Relaxed surfaces of Co5ZnAl4 (P4/mmm)

Miller indices refer to the conventional cell with roughly a = 2.9 Å, c = 14.3 Å. A slab's termination, or an adsorbate's site, needn't be the most stable one. Unless it was free, the lattice is the bulk crystal's, which may come from another functional.

A (001) slab (8 Al, 10 Co and 2 Zn atoms), relaxed in RPBE with the first 8 atoms held:
20
Lattice="2.8761 0 0 0 5.7517 0 0 0 26.9444" pbc="T T F"
Co 0 0 11.361
Co 0 2.876 11.361
Al 1.438 1.438 12.78
Al 1.438 4.314 12.78
Co 0 0 14.222
Co 0 2.876 14.222
Al 1.438 1.438 15.665
Al 1.438 4.314 15.665
Zn 1.438 1.438 7.047
Zn 1.438 4.314 7.047
Co 0 0 8.491
Co 0 2.876 8.491
Al 1.438 1.438 9.898
Al 1.438 4.314 9.898
Co 0 0 17.07
Co 0 2.876 17.07
Al 1.438 1.438 18.561
Al 1.438 4.314 18.561
Co 0 0 19.853
Co 0 2.876 19.853

A (001) slab with H added as an adsorbate (16 Al, 20 Co, 1 H and 4 Zn atoms), relaxed in RPBE with the first 28 atoms held:
41
Lattice="0 5.7517 0 -5.7521 0 0 0 0 26.9444" pbc="T T F"
Zn -4.314 1.438 5.797
Zn -1.438 1.438 5.797
Zn -4.314 4.314 5.797
Zn -1.438 4.314 5.797
Co -2.876 0 7.241
Co 0 0 7.241
Co -2.876 2.876 7.241
Co 0 2.876 7.241
Al -4.314 1.438 8.648
Al -1.438 1.438 8.648
Al -4.314 4.314 8.648
Al -1.438 4.314 8.648
Co -2.876 0 10.111
Co 0 0 10.111
Co -2.876 2.876 10.111
Co 0 2.876 10.111
Al -4.314 1.438 11.53
Al -1.438 1.438 11.53
Al -4.314 4.314 11.53
Al -1.438 4.314 11.53
Co -2.876 0 12.972
Co 0 0 12.972
Co -2.876 2.876 12.972
Co 0 2.876 12.972
Al -4.314 1.438 14.415
Al -1.438 1.438 14.415
Al -4.314 4.314 14.415
Al -1.438 4.314 14.415
Co -2.876 2.885 15.819
Co 0 2.889 15.826
Co -2.876 5.742 15.819
Co 0 5.739 15.826
Al -4.308 1.438 17.273
Al -1.444 1.438 17.273
Al -4.311 4.314 17.358
Al -1.441 4.314 17.358
Co 0 0.044 18.605
Co 0 2.832 18.605
Co -2.876 0.075 18.654
Co -2.876 2.801 18.654
H -2.876 1.438 19.606

A (001) slab with H added as an adsorbate (16 Al, 20 Co, 1 H and 4 Zn atoms), relaxed in RPBE with the first 28 atoms held:
41
Lattice="0 5.7517 0 -5.7521 0 0 0 0 26.9444" pbc="T T F"
Zn -4.314 1.438 5.797
Zn -1.438 1.438 5.797
Zn -4.314 4.314 5.797
Zn -1.438 4.314 5.797
Co -2.876 0 7.241
Co 0 0 7.241
Co -2.876 2.876 7.241
Co 0 2.876 7.241
Al -4.314 1.438 8.648
Al -1.438 1.438 8.648
Al -4.314 4.314 8.648
Al -1.438 4.314 8.648
Co -2.876 0 10.111
Co 0 0 10.111
Co -2.876 2.876 10.111
Co 0 2.876 10.111
Al -4.314 1.438 11.53
Al -1.438 1.438 11.53
Al -4.314 4.314 11.53
Al -1.438 4.314 11.53
Co -2.876 0 12.972
Co 0 0 12.972
Co -2.876 2.876 12.972
Co 0 2.876 12.972
Al -4.314 1.438 14.415
Al -1.438 1.438 14.415
Al -4.314 4.314 14.415
Al -1.438 4.314 14.415
Co -2.851 2.901 15.837
Co -0.025 2.901 15.837
Co -2.851 5.726 15.837
Co -0.025 5.726 15.837
Al -4.314 1.438 17.14
Al -1.438 1.438 17.338
Al -4.314 4.314 17.338
Al -1.438 4.314 17.521
Co -5.624 0.128 18.663
Co -3.004 0.128 18.663
Co -5.624 2.748 18.663
Co -3.004 2.748 18.663
H -4.314 1.438 19.242

A (001) slab with H added as an adsorbate (16 Al, 20 Co, 1 H and 4 Zn atoms), relaxed in RPBE with the first 28 atoms held:
41
Lattice="0 5.7517 0 -5.7521 0 0 0 0 26.9444" pbc="T T F"
Zn -4.314 1.438 5.797
Zn -1.438 1.438 5.797
Zn -4.314 4.314 5.797
Zn -1.438 4.314 5.797
Co -2.876 0 7.241
Co 0 0 7.241
Co -2.876 2.876 7.241
Co 0 2.876 7.241
Al -4.314 1.438 8.648
Al -1.438 1.438 8.648
Al -4.314 4.314 8.648
Al -1.438 4.314 8.648
Co -2.876 0 10.111
Co 0 0 10.111
Co -2.876 2.876 10.111
Co 0 2.876 10.111
Al -4.314 1.438 11.53
Al -1.438 1.438 11.53
Al -4.314 4.314 11.53
Al -1.438 4.314 11.53
Co -2.876 0 12.972
Co 0 0 12.972
Co -2.876 2.876 12.972
Co 0 2.876 12.972
Al -4.314 1.438 14.415
Al -1.438 1.438 14.415
Al -4.314 4.314 14.415
Al -1.438 4.314 14.415
Co -2.876 0 15.828
Co 0 0 15.804
Co -2.876 2.876 15.838
Co 0 2.876 15.828
Al -4.33 1.422 17.318
Al -1.423 1.422 17.318
Al -4.33 4.329 17.318
Al -1.423 4.329 17.318
Co -2.876 0 18.636
Co -2.876 2.876 18.586
Co 0 2.876 18.636
Co 0 0 18.677
H 0 0 20.189

A (001) slab with OH added as an adsorbate (16 Al, 20 Co, 1 H, 1 O and 4 Zn atoms), relaxed in RPBE with the first 28 atoms held:
42
Lattice="0 5.7517 0 -5.7521 0 0 0 0 26.9444" pbc="T T F"
Zn -4.314 1.438 5.797
Zn -1.438 1.438 5.797
Zn -4.314 4.314 5.797
Zn -1.438 4.314 5.797
Co -2.876 0 7.241
Co 0 0 7.241
Co -2.876 2.876 7.241
Co 0 2.876 7.241
Al -4.314 1.438 8.648
Al -1.438 1.438 8.648
Al -4.314 4.314 8.648
Al -1.438 4.314 8.648
Co -2.876 0 10.111
Co 0 0 10.111
Co -2.876 2.876 10.111
Co 0 2.876 10.111
Al -4.314 1.438 11.53
Al -1.438 1.438 11.53
Al -4.314 4.314 11.53
Al -1.438 4.314 11.53
Co -2.876 0 12.972
Co 0 0 12.972
Co -2.876 2.876 12.972
Co 0 2.876 12.972
Al -4.314 1.438 14.415
Al -1.438 1.438 14.415
Al -4.314 4.314 14.415
Al -1.438 4.314 14.415
Co -5.749 2.906 15.826
Co -2.876 2.897 15.83
Co -5.749 5.722 15.826
Co -2.876 5.731 15.83
Al -4.324 1.438 17.235
Al -1.425 1.438 17.226
Al -4.261 4.314 17.406
Al -1.489 4.314 17.395
Co -0.003 0.033 18.584
Co -0.003 2.843 18.584
Co -2.871 0.202 18.697
Co -2.871 2.673 18.697
O -2.79 1.438 20.213
H -3.629 1.438 20.707

A (001) slab with OH added as an adsorbate (16 Al, 20 Co, 1 H, 1 O and 4 Zn atoms), relaxed in RPBE with the first 28 atoms held:
42
Lattice="0 5.7517 0 -5.7521 0 0 0 0 26.9444" pbc="T T F"
Zn -4.314 1.438 5.797
Zn -1.438 1.438 5.797
Zn -4.314 4.314 5.797
Zn -1.438 4.314 5.797
Co -2.876 0 7.241
Co 0 0 7.241
Co -2.876 2.876 7.241
Co 0 2.876 7.241
Al -4.314 1.438 8.648
Al -1.438 1.438 8.648
Al -4.314 4.314 8.648
Al -1.438 4.314 8.648
Co -2.876 0 10.111
Co 0 0 10.111
Co -2.876 2.876 10.111
Co 0 2.876 10.111
Al -4.314 1.438 11.53
Al -1.438 1.438 11.53
Al -4.314 4.314 11.53
Al -1.438 4.314 11.53
Co -2.876 0 12.972
Co 0 0 12.972
Co -2.876 2.876 12.972
Co 0 2.876 12.972
Al -4.314 1.438 14.415
Al -1.438 1.438 14.415
Al -4.314 4.314 14.415
Al -1.438 4.314 14.415
Co -2.849 0.031 15.835
Co -0.031 0.031 15.836
Co -2.843 2.843 15.833
Co -0.031 2.849 15.835
Al -4.302 4.302 17.105
Al -4.328 1.438 17.334
Al -1.438 4.327 17.334
Al -1.419 1.419 17.543
Co -2.954 2.954 18.605
Co -5.601 3.06 18.679
Co -5.592 5.591 18.653
Co -3.06 5.601 18.679
O -4.561 4.561 19.991
H -4.73 4.73 20.936

A (001) slab with OH added as an adsorbate (16 Al, 20 Co, 1 H, 1 O and 4 Zn atoms), relaxed in RPBE with the first 28 atoms held:
42
Lattice="0 5.7517 0 -5.7521 0 0 0 0 26.9444" pbc="T T F"
Zn -4.314 1.438 5.797
Zn -1.438 1.438 5.797
Zn -4.314 4.314 5.797
Zn -1.438 4.314 5.797
Co -2.876 0 7.241
Co 0 0 7.241
Co -2.876 2.876 7.241
Co 0 2.876 7.241
Al -4.314 1.438 8.648
Al -1.438 1.438 8.648
Al -4.314 4.314 8.648
Al -1.438 4.314 8.648
Co -2.876 0 10.111
Co 0 0 10.111
Co -2.876 2.876 10.111
Co 0 2.876 10.111
Al -4.314 1.438 11.53
Al -1.438 1.438 11.53
Al -4.314 4.314 11.53
Al -1.438 4.314 11.53
Co -2.876 0 12.972
Co 0 0 12.972
Co -2.876 2.876 12.972
Co 0 2.876 12.972
Al -4.314 1.438 14.415
Al -1.438 1.438 14.415
Al -4.314 4.314 14.415
Al -1.438 4.314 14.415
Co -2.876 0.002 15.822
Co 0 0.001 15.825
Co -2.876 2.874 15.831
Co 0 2.874 15.825
Al -4.329 1.42 17.317
Al -1.423 1.42 17.317
Al -4.327 4.333 17.305
Al -1.425 4.333 17.305
Co -2.876 2.881 18.562
Co 0 2.88 18.601
Co -2.876 5.748 18.622
Co 0 5.748 18.726
O 0 5.581 20.519
H 0 0.69 20.976

A (001) slab with H added as an adsorbate (24 Al, 30 Co, 1 H and 6 Zn atoms), relaxed in RPBE with the first 30 atoms held:
61
Lattice="2.8761 5.7517 0 -5.7521 5.7517 0 0 0 26.9444" pbc="T T F"
Zn -1.438 1.438 5.797
Zn -4.314 4.314 5.797
Zn -1.438 4.314 5.797
Zn 1.438 4.314 5.797
Zn -4.314 7.19 5.797
Zn -1.438 7.19 5.797
Co 0 0 7.241
Co -2.876 2.876 7.241
Co 0 2.876 7.241
Co -2.876 5.752 7.241
Co 0 5.752 7.241
Co -2.876 8.628 7.241
Al -1.438 1.438 8.648
Al -4.314 4.314 8.648
Al -1.438 4.314 8.648
Al 1.438 4.314 8.648
Al -4.314 7.19 8.648
Al -1.438 7.19 8.648
Co 0 0 10.111
Co -2.876 2.876 10.111
Co 0 2.876 10.111
Co -2.876 5.752 10.111
Co 0 5.752 10.111
Co -2.876 8.628 10.111
Al -1.438 1.438 11.53
Al -4.314 4.314 11.53
Al -1.438 4.314 11.53
Al 1.438 4.314 11.53
Al -4.314 7.19 11.53
Al -1.438 7.19 11.53
Co -0.001 0.001 12.968
Co -2.876 2.876 12.97
Co 0 2.875 12.968
Co -2.876 5.752 12.97
Co 0 5.751 12.971
Co -2.877 8.628 12.971
Al -4.316 4.316 14.416
Al -1.437 4.312 14.416
Al 1.437 4.314 14.418
Al -4.314 7.189 14.418
Al -1.439 7.189 14.415
Al 1.436 7.19 14.418
Co -2.879 2.881 15.822
Co 0.003 2.876 15.825
Co -2.874 5.746 15.822
Co 0 5.743 15.824
Co 2.872 5.751 15.825
Co -2.878 8.636 15.824
Al -4.316 4.344 17.326
Al -1.438 4.283 17.326
Al -4.306 7.195 17.308
Al -1.439 7.189 17.283
Al 1.428 7.184 17.309
Al 1.437 4.314 17.356
Co -0.042 5.741 18.597
Co -2.839 5.761 18.604
Co -2.837 8.638 18.597
Co -0.039 8.617 18.604
Co 0.002 0.073 18.673
Co -0.004 2.803 18.674
H 0.002 1.438 19.619

A (001) slab with H added as an adsorbate (24 Al, 30 Co, 1 H and 6 Zn atoms), relaxed in RPBE with the first 30 atoms held:
61
Lattice="2.8761 5.7517 0 -5.7521 5.7517 0 0 0 26.9444" pbc="T T F"
Zn -1.438 1.438 5.797
Zn -4.314 4.314 5.797
Zn -1.438 4.314 5.797
Zn 1.438 4.314 5.797
Zn -4.314 7.19 5.797
Zn -1.438 7.19 5.797
Co 0 0 7.241
Co -2.876 2.876 7.241
Co 0 2.876 7.241
Co -2.876 5.752 7.241
Co 0 5.752 7.241
Co -2.876 8.628 7.241
Al -1.438 1.438 8.648
Al -4.314 4.314 8.648
Al -1.438 4.314 8.648
Al 1.438 4.314 8.648
Al -4.314 7.19 8.648
Al -1.438 7.19 8.648
Co 0 0 10.111
Co -2.876 2.876 10.111
Co 0 2.876 10.111
Co -2.876 5.752 10.111
Co 0 5.752 10.111
Co -2.876 8.628 10.111
Al -1.438 1.438 11.53
Al -4.314 4.314 11.53
Al -1.438 4.314 11.53
Al 1.438 4.314 11.53
Al -4.314 7.19 11.53
Al -1.438 7.19 11.53
Co 0 0 12.963
Co -2.876 2.876 12.971
Co -0.001 2.878 12.97
Co -2.873 5.751 12.971
Co -0.003 5.752 12.971
Co -2.875 8.625 12.97
Al -1.44 1.441 14.415
Al -4.312 4.311 14.415
Al -1.439 4.313 14.422
Al 1.437 4.314 14.414
Al -4.314 7.189 14.414
Al -1.437 7.19 14.422
Co 0 0 15.794
Co -2.876 2.876 15.836
Co 0.001 2.882 15.824
Co -2.872 5.75 15.829
Co -0.004 5.754 15.829
Co -2.877 8.621 15.824
Al -1.419 1.433 17.302
Al -1.426 4.326 17.34
Al 1.445 4.324 17.305
Al -4.321 7.18 17.305
Al -1.45 7.177 17.34
Al -1.457 10.07 17.302
Co -2.876 2.876 18.589
Co 0.013 2.857 18.611
Co -2.919 5.737 18.621
Co 0.043 5.766 18.621
Co -2.889 8.647 18.611
Co 0 0 18.654
H 0 0 20.167

A (001) slab with S added as an adsorbate (24 Al, 30 Co, 1 S and 6 Zn atoms), relaxed in RPBE with the first 30 atoms held:
61
Lattice="2.8761 5.7517 0 -5.7521 5.7517 0 0 0 26.9444" pbc="T T F"
Zn -1.438 1.438 5.797
Zn -4.314 4.314 5.797
Zn -1.438 4.314 5.797
Zn 1.438 4.314 5.797
Zn -4.314 7.19 5.797
Zn -1.438 7.19 5.797
Co 0 0 7.241
Co -2.876 2.876 7.241
Co 0 2.876 7.241
Co -2.876 5.752 7.241
Co 0 5.752 7.241
Co -2.876 8.628 7.241
Al -1.438 1.438 8.648
Al -4.314 4.314 8.648
Al -1.438 4.314 8.648
Al 1.438 4.314 8.648
Al -4.314 7.19 8.648
Al -1.438 7.19 8.648
Co 0 0 10.111
Co -2.876 2.876 10.111
Co 0 2.876 10.111
Co -2.876 5.752 10.111
Co 0 5.752 10.111
Co -2.876 8.628 10.111
Al -1.438 1.438 11.53
Al -4.314 4.314 11.53
Al -1.438 4.314 11.53
Al 1.438 4.314 11.53
Al -4.314 7.19 11.53
Al -1.438 7.19 11.53
Co -2.874 2.876 12.968
Co 0 2.877 12.973
Co -2.874 5.753 12.969
Co 0 5.751 12.973
Co 2.874 5.752 12.968
Co -2.878 8.627 12.969
Al -1.438 1.438 14.418
Al -4.314 4.314 14.402
Al -1.435 4.313 14.423
Al 1.435 4.315 14.423
Al -4.319 7.189 14.416
Al -1.433 7.19 14.416
Co -0.009 0.016 15.828
Co 0 2.872 15.836
Co -2.867 5.765 15.823
Co 0 5.756 15.836
Co -2.886 8.614 15.823
Co 0.009 8.612 15.828
Al -4.314 4.314 17.174
Al -1.452 4.31 17.323
Al 1.452 4.318 17.323
Al -1.438 1.438 17.372
Al -4.306 7.188 17.351
Al -1.446 7.192 17.351
Co 0.01 2.893 18.605
Co -0.01 5.734 18.605
Co -2.953 2.956 18.677
Co -2.943 5.679 18.677
Co -2.809 8.7 18.677
Co -2.8 11.424 18.677
S -4.314 4.314 19.787

A (001) slab with N added as an adsorbate (24 Al, 30 Co, 1 N and 6 Zn atoms), relaxed in RPBE with the first 30 atoms held:
61
Lattice="2.8761 5.7517 0 -5.7521 5.7517 0 0 0 26.9444" pbc="T T F"
Zn -1.438 1.438 5.797
Zn -4.314 4.314 5.797
Zn -1.438 4.314 5.797
Zn 1.438 4.314 5.797
Zn -4.314 7.19 5.797
Zn -1.438 7.19 5.797
Co 0 0 7.241
Co -2.876 2.876 7.241
Co 0 2.876 7.241
Co -2.876 5.752 7.241
Co 0 5.752 7.241
Co -2.876 8.628 7.241
Al -1.438 1.438 8.648
Al -4.314 4.314 8.648
Al -1.438 4.314 8.648
Al 1.438 4.314 8.648
Al -4.314 7.19 8.648
Al -1.438 7.19 8.648
Co 0 0 10.111
Co -2.876 2.876 10.111
Co 0 2.876 10.111
Co -2.876 5.752 10.111
Co 0 5.752 10.111
Co -2.876 8.628 10.111
Al -1.438 1.438 11.53
Al -4.314 4.314 11.53
Al -1.438 4.314 11.53
Al 1.438 4.314 11.53
Al -4.314 7.19 11.53
Al -1.438 7.19 11.53
Co -2.877 2.877 12.975
Co -0.003 2.875 12.972
Co -5.749 5.753 12.972
Co -2.875 5.751 12.975
Co -0.004 5.752 12.971
Co -2.872 8.628 12.971
Al -4.308 4.313 14.431
Al -1.444 4.315 14.431
Al 1.438 4.314 14.393
Al -4.307 7.191 14.418
Al -1.438 7.19 14.421
Al 1.431 7.189 14.418
Co -0.015 2.853 15.831
Co -5.737 5.774 15.831
Co -0.017 5.777 15.839
Co -2.859 8.603 15.839
Co -2.874 5.762 15.855
Co -0.002 8.617 15.855
Al 1.438 4.314 17.093
Al -1.439 4.321 17.338
Al -1.437 10.059 17.339
Al -1.424 1.461 17.384
Al -4.329 7.167 17.384
Al -1.438 7.19 17.42
Co -2.865 2.904 18.659
Co 0.129 3.018 18.689
Co 0.146 5.606 18.684
Co 2.747 5.609 18.689
Co -2.886 5.724 18.659
Co -3.022 8.773 18.684
N 1.438 4.313 19.2

A (001) slab with O added as an adsorbate (24 Al, 30 Co, 1 O and 6 Zn atoms), relaxed in RPBE with the first 30 atoms held:
61
Lattice="2.8761 5.7517 0 -5.7521 5.7517 0 0 0 26.9444" pbc="T T F"
Zn -1.438 1.438 5.797
Zn -4.314 4.314 5.797
Zn -1.438 4.314 5.797
Zn 1.438 4.314 5.797
Zn -4.314 7.19 5.797
Zn -1.438 7.19 5.797
Co 0 0 7.241
Co -2.876 2.876 7.241
Co 0 2.876 7.241
Co -2.876 5.752 7.241
Co 0 5.752 7.241
Co -2.876 8.628 7.241
Al -1.438 1.438 8.648
Al -4.314 4.314 8.648
Al -1.438 4.314 8.648
Al 1.438 4.314 8.648
Al -4.314 7.19 8.648
Al -1.438 7.19 8.648
Co 0 0 10.111
Co -2.876 2.876 10.111
Co 0 2.876 10.111
Co -2.876 5.752 10.111
Co 0 5.752 10.111
Co -2.876 8.628 10.111
Al -1.438 1.438 11.53
Al -4.314 4.314 11.53
Al -1.438 4.314 11.53
Al 1.438 4.314 11.53
Al -4.314 7.19 11.53
Al -1.438 7.19 11.53
Co -2.877 2.878 12.974
Co -0.003 2.875 12.97
Co -2.876 5.75 12.974
Co -5.749 5.752 12.97
Co -0.004 5.752 12.97
Co -2.872 8.627 12.97
Al -4.308 4.312 14.429
Al -1.444 4.316 14.429
Al 1.438 4.314 14.394
Al -4.307 7.19 14.415
Al -1.438 7.19 14.419
Al 1.431 7.189 14.415
Co -0.013 2.854 15.823
Co -5.739 5.774 15.823
Co -2.875 5.764 15.848
Co -0.015 5.782 15.835
Co -2.861 8.597 15.835
Co -0.002 8.615 15.848
Al 1.438 4.314 17.103
Al -1.427 4.328 17.318
Al -1.449 10.051 17.319
Al -1.421 1.457 17.377
Al -4.331 7.17 17.377
Al -1.438 7.189 17.442
Co -2.849 2.926 18.633
Co -2.903 5.701 18.633
Co 0.104 3.001 18.666
Co 0.145 5.608 18.668
Co 2.772 5.627 18.666
Co -3.022 8.771 18.668
O 1.438 4.314 19.432

A (001) slab with O added as an adsorbate (24 Al, 30 Co, 1 O and 6 Zn atoms), relaxed in RPBE with the first 30 atoms held:
61
Lattice="2.8761 5.7517 0 -5.7521 5.7517 0 0 0 26.9444" pbc="T T F"
Zn -1.438 1.438 5.797
Zn -4.314 4.314 5.797
Zn -1.438 4.314 5.797
Zn 1.438 4.314 5.797
Zn -4.314 7.19 5.797
Zn -1.438 7.19 5.797
Co 0 0 7.241
Co -2.876 2.876 7.241
Co 0 2.876 7.241
Co -2.876 5.752 7.241
Co 0 5.752 7.241
Co -2.876 8.628 7.241
Al -1.438 1.438 8.648
Al -4.314 4.314 8.648
Al -1.438 4.314 8.648
Al 1.438 4.314 8.648
Al -4.314 7.19 8.648
Al -1.438 7.19 8.648
Co 0 0 10.111
Co -2.876 2.876 10.111
Co 0 2.876 10.111
Co -2.876 5.752 10.111
Co 0 5.752 10.111
Co -2.876 8.628 10.111
Al -1.438 1.438 11.53
Al -4.314 4.314 11.53
Al -1.438 4.314 11.53
Al 1.438 4.314 11.53
Al -4.314 7.19 11.53
Al -1.438 7.19 11.53
Co -0.001 0.002 12.967
Co -2.876 2.875 12.97
Co 0.001 2.874 12.967
Co -2.876 5.752 12.97
Co 0.001 5.751 12.971
Co -2.877 8.629 12.971
Al -1.435 1.438 14.419
Al -4.316 4.317 14.41
Al -1.436 4.31 14.41
Al 1.438 4.314 14.414
Al -4.317 7.189 14.419
Al -1.438 7.19 14.415
Co -2.879 2.889 15.819
Co 0.005 2.894 15.84
Co -2.873 5.739 15.819
Co 0.002 5.731 15.824
Co -2.878 8.648 15.824
Co -2.882 11.485 15.84
Al -4.326 4.349 17.345
Al -1.426 4.279 17.345
Al -4.287 7.197 17.258
Al -1.438 7.19 17.263
Al 1.411 7.183 17.258
Al 1.438 4.314 17.401
Co -2.83 5.771 18.594
Co -0.052 5.768 18.609
Co -2.824 8.611 18.609
Co -0.046 8.608 18.594
Co 0.004 0.182 18.76
Co -0.004 2.694 18.76
O 0 1.438 19.992

A (001) slab (8 Al, 10 Co and 2 Zn atoms), relaxed in r2SCAN with the first 10 atoms held:
20
Lattice="2.8866 0 0 0 5.6237 0 0 0 26.6603" pbc="T T F"
Co 0 0 5.578
Co 0 2.812 5.578
Al 1.443 1.406 7.101
Al 1.443 4.218 7.101
Co 0 0 8.552
Co 0 2.812 8.552
Al 1.443 1.406 9.95
Al 1.443 4.218 9.95
Co 0 0 11.359
Co 0 2.812 11.359
Al 1.443 1.406 12.764
Al 1.443 4.218 12.764
Co 0 0 14.168
Co 0 2.812 14.168
Al 1.443 1.406 15.59
Al 1.443 4.218 15.59
Co 0 0 16.972
Co 0 2.812 16.972
Zn 1.443 1.406 18.35
Zn 1.443 4.218 18.35

A (001) slab with H added as an adsorbate (24 Al, 30 Co, 1 H and 6 Zn atoms), relaxed in r2SCAN with the first 30 atoms held:
61
Lattice="2.8866 5.6237 0 -5.7733 5.6237 0 0 0 26.6603" pbc="T T F"
Zn -1.443 1.406 5.815
Zn -4.33 4.218 5.815
Zn -1.443 4.218 5.815
Zn 1.443 4.218 5.815
Zn -4.33 7.03 5.815
Zn -1.443 7.03 5.815
Co 0 0 7.193
Co -2.887 2.812 7.193
Co 0 2.812 7.193
Co -2.887 5.624 7.193
Co 0 5.624 7.193
Co -2.887 8.436 7.193
Al -1.443 1.406 8.575
Al -4.33 4.218 8.575
Al -1.443 4.218 8.575
Al 1.443 4.218 8.575
Al -4.33 7.03 8.575
Al -1.443 7.03 8.575
Co 0 0 10.001
Co -2.887 2.812 10.001
Co 0 2.812 10.001
Co -2.887 5.624 10.001
Co 0 5.624 10.001
Co -2.887 8.436 10.001
Al -1.443 1.406 11.392
Al -4.33 4.218 11.392
Al -1.443 4.218 11.392
Al 1.443 4.218 11.392
Al -4.33 7.03 11.392
Al -1.443 7.03 11.392
Co -2.886 2.812 12.797
Co -0.002 2.812 12.796
Co -2.884 5.624 12.796
Co -0.001 5.623 12.797
Co 2.885 5.622 12.797
Co -2.885 8.437 12.797
Al -4.325 4.218 14.223
Al -1.443 4.218 14.226
Al 1.439 4.217 14.223
Al -4.33 7.029 14.207
Al -1.439 7.03 14.226
Al 1.44 7.029 14.226
Co -2.885 2.812 15.626
Co -0.004 2.81 15.616
Co -2.882 5.625 15.617
Co -0.001 5.623 15.626
Co 2.884 5.62 15.615
Co -2.883 8.439 15.615
Al -4.33 7.03 16.963
Al -1.444 1.406 17.083
Al -1.442 4.218 17.087
Al 1.444 4.231 17.07
Al -1.441 7.028 17.084
Al -1.443 9.828 17.07
Co -2.877 2.819 18.596
Co 0.07 2.776 18.568
Co -5.707 5.643 18.577
Co -0.002 5.615 18.597
Co -2.957 5.66 18.57
Co -2.952 8.415 18.578
H -4.333 7.034 18.97

A (001) slab with H added as an adsorbate (24 Al, 30 Co, 1 H and 6 Zn atoms), relaxed in r2SCAN with the first 30 atoms held:
61
Lattice="2.8866 5.6237 0 -5.7733 5.6237 0 0 0 26.6603" pbc="T T F"
Zn -1.443 1.406 5.815
Zn -4.33 4.218 5.815
Zn -1.443 4.218 5.815
Zn 1.443 4.218 5.815
Zn -4.33 7.03 5.815
Zn -1.443 7.03 5.815
Co 0 0 7.193
Co -2.887 2.812 7.193
Co 0 2.812 7.193
Co -2.887 5.624 7.193
Co 0 5.624 7.193
Co -2.887 8.436 7.193
Al -1.443 1.406 8.575
Al -4.33 4.218 8.575
Al -1.443 4.218 8.575
Al 1.443 4.218 8.575
Al -4.33 7.03 8.575
Al -1.443 7.03 8.575
Co 0 0 10.001
Co -2.887 2.812 10.001
Co 0 2.812 10.001
Co -2.887 5.624 10.001
Co 0 5.624 10.001
Co -2.887 8.436 10.001
Al -1.443 1.406 11.392
Al -4.33 4.218 11.392
Al -1.443 4.218 11.392
Al 1.443 4.218 11.392
Al -4.33 7.03 11.392
Al -1.443 7.03 11.392
Co -0.001 0 12.8
Co -2.886 2.812 12.796
Co 0 2.811 12.799
Co -2.887 5.624 12.796
Co 0.001 5.622 12.796
Co -2.887 8.437 12.796
Al -4.33 4.221 14.222
Al -1.443 4.215 14.222
Al 1.443 4.218 14.227
Al -4.328 7.031 14.221
Al -1.443 7.03 14.219
Al 1.441 7.029 14.222
Co 0 0.009 15.629
Co 0 2.802 15.629
Co -2.881 5.625 15.613
Co -0.005 5.621 15.614
Co -2.882 8.438 15.614
Co -0.005 8.435 15.613
Al -4.323 4.224 17.057
Al -1.45 4.212 17.056
Al 1.443 4.217 17.064
Al -4.304 7.036 17.054
Al -1.443 7.03 17.076
Al 1.417 7.023 17.057
Co -2.883 2.823 18.583
Co -0.019 2.793 18.569
Co -5.759 5.643 18.569
Co -2.887 5.613 18.586
Co -0.008 5.576 18.579
Co -2.875 8.483 18.583
H 0.075 1.407 19.421

A (001) slab with S added as an adsorbate (24 Al, 30 Co, 1 S and 6 Zn atoms), relaxed in r2SCAN with the first 30 atoms held:
61
Lattice="2.8866 5.6237 0 -5.7733 5.6237 0 0 0 26.6603" pbc="T T F"
Zn -1.443 1.406 5.815
Zn -4.33 4.218 5.815
Zn -1.443 4.218 5.815
Zn 1.443 4.218 5.815
Zn -4.33 7.03 5.815
Zn -1.443 7.03 5.815
Co 0 0 7.193
Co -2.887 2.812 7.193
Co 0 2.812 7.193
Co -2.887 5.624 7.193
Co 0 5.624 7.193
Co -2.887 8.436 7.193
Al -1.443 1.406 8.575
Al -4.33 4.218 8.575
Al -1.443 4.218 8.575
Al 1.443 4.218 8.575
Al -4.33 7.03 8.575
Al -1.443 7.03 8.575
Co 0 0 10.001
Co -2.887 2.812 10.001
Co 0 2.812 10.001
Co -2.887 5.624 10.001
Co 0 5.624 10.001
Co -2.887 8.436 10.001
Al -1.443 1.406 11.392
Al -4.33 4.218 11.392
Al -1.443 4.218 11.392
Al 1.443 4.218 11.392
Al -4.33 7.03 11.392
Al -1.443 7.03 11.392
Co 0 0.001 12.799
Co 0.001 2.814 12.8
Co -2.885 5.623 12.793
Co -0.001 5.621 12.8
Co -2.888 8.436 12.793
Co 0.001 8.434 12.799
Al -1.443 1.406 14.211
Al -4.33 4.218 14.213
Al -1.444 4.215 14.223
Al 1.444 4.221 14.223
Al -4.329 7.031 14.218
Al -1.444 7.028 14.218
Co 0.002 0.008 15.618
Co 0.003 2.812 15.626
Co -2.886 5.621 15.604
Co -0.003 5.623 15.626
Co -2.887 8.438 15.604
Co -0.002 8.428 15.618
Al -1.443 1.406 16.996
Al -4.33 4.217 17.023
Al -1.463 4.202 17.069
Al 1.463 4.233 17.07
Al -4.305 7.045 17.063
Al -1.468 7.013 17.063
Co 0.029 2.811 18.53
Co -0.03 5.625 18.53
Co -2.934 5.575 18.555
Co -5.684 5.655 18.556
Co -0.088 8.403 18.557
Co -2.838 8.483 18.555
S -1.442 1.405 19.516
